Relaxed structures from a DFT study of SiH4 adsorbed on Co/Si-terminated CoSi(100) precovered with 20.5 Co per nm²

They can include metastable forms and reference structures, such as a clean host or a free molecule. Learned potentials proposed many of the starting structures, and made any amorphous part.

A slab (Co72H4Si49, net moment 39.6 μB), relaxed in rev-vdW-DF2 with the first 48 atoms held:
125
Lattice="12.4992 0 0 -3.1248 9.3744 0 0 0 25" pbc="T T F"
Co 0 2.219 6
Co 6.25 2.219 6
Co 3.125 5.344 6
Co 9.374 5.344 6
Co 0 8.469 6
Co 6.25 8.469 6
Si 0.983 0 6.055
Si 7.232 0 6.055
Si 4.107 3.125 6.055
Si 10.357 3.125 6.055
Si 0.983 6.25 6.055
Si 7.232 6.25 6.055
Si 4.687 0.58 6.874
Si 10.937 0.58 6.874
Co 2.468 1.562 6.929
Co 8.718 1.562 6.929
Si 1.562 3.704 6.874
Si 7.812 3.704 6.874
Co -0.657 4.687 6.929
Co 5.593 4.687 6.929
Si -1.562 6.829 6.874
Si 4.687 6.829 6.874
Co 2.468 7.812 6.929
Co 8.718 7.812 6.929
Co 4.687 2.468 8.21
Co 10.937 2.468 8.21
Co 1.562 5.593 8.21
Co 7.812 5.593 8.21
Co -1.562 8.718 8.21
Co 4.687 8.718 8.21
Si 0.58 1.562 8.264
Si 6.829 1.562 8.264
Si 3.704 4.687 8.264
Si 9.954 4.687 8.264
Si 0.58 7.812 8.264
Si 6.829 7.812 8.264
Co 5.344 0 9.139
Co 11.594 0 9.139
Si 3.125 0.983 9.084
Si 9.374 0.983 9.084
Co 2.219 3.125 9.139
Co 8.469 3.125 9.139
Si 0 4.107 9.084
Si 6.25 4.107 9.084
Co -0.906 6.25 9.139
Co 5.344 6.25 9.139
Si 3.125 7.232 9.084
Si 9.374 7.232 9.084
Co 0.005 2.214 10.425
Co 6.25 2.214 10.427
Co 3.13 5.336 10.421
Co 9.377 5.341 10.423
Co 0.001 8.467 10.423
Co 6.254 8.466 10.426
Si 0.992 0.003 10.479
Si 4.112 3.12 10.478
Si 10.364 3.124 10.473
Si 0.99 6.246 10.467
Si 7.239 6.251 10.473
Si 4.113 9.373 10.473
Si 4.674 0.574 11.304
Si 10.928 0.576 11.299
Co 8.725 1.558 11.347
Si 1.555 3.69 11.301
Si 7.8 3.699 11.293
Co -0.648 4.682 11.344
Co 5.604 4.682 11.345
Si -1.574 6.826 11.293
Si 4.675 6.821 11.296
Co 2.483 7.8 11.335
Co 8.73 7.812 11.347
Co 2.486 1.552 11.363
Co 4.706 2.475 12.623
Co 10.954 2.466 12.61
Co 1.583 5.586 12.593
Co 7.833 5.592 12.606
Co -1.535 8.715 12.619
Co 4.709 8.712 12.609
Si 0.612 1.518 12.712
Si 6.85 1.511 12.709
Si 3.726 4.638 12.701
Si 9.977 4.639 12.705
Si 0.611 7.765 12.691
Si 6.856 7.765 12.704
Co 11.546 0.017 13.515
Co 2.163 3.127 13.515
Co 8.409 3.126 13.496
Co -0.963 6.256 13.493
Co 5.289 6.257 13.505
Co 2.176 9.369 13.475
Si 3.176 1.035 13.641
Si 9.401 1.021 13.562
Si 6.28 4.147 13.558
Si 0.034 4.152 13.561
Si 3.146 7.274 13.572
Si 9.402 7.28 13.562
Co 0.045 2.238 14.799
Co 6.304 2.225 14.812
Co 3.196 5.341 14.802
Co 9.443 5.365 14.808
Co 0.096 8.437 14.792
Co 6.319 8.473 14.805
Co 4.056 3.049 15.019
Co 10.284 3.075 14.998
Co 0.936 6.179 14.969
Co 7.19 6.187 14.994
Co -2.149 9.314 14.991
Co 4.041 9.3 14.991
Co 8.595 1.605 15.622
Co 5.482 4.74 15.614
Co -0.783 4.75 15.622
Co 8.599 7.899 15.618
Co 4.741 0.707 15.727
Co 10.923 0.794 15.705
Co 2.274 1.702 15.718
Co 1.533 3.944 15.735
Co 7.819 3.896 15.693
Co -1.557 7.032 15.692
Co 4.708 7.014 15.713
Co 2.389 7.796 15.668
H 5.059 0.406 17.207
H 1.873 1.732 17.235
Si 3.451 1.073 17.586
H -0.133 9.28 18.399
H 3.884 2.133 18.547
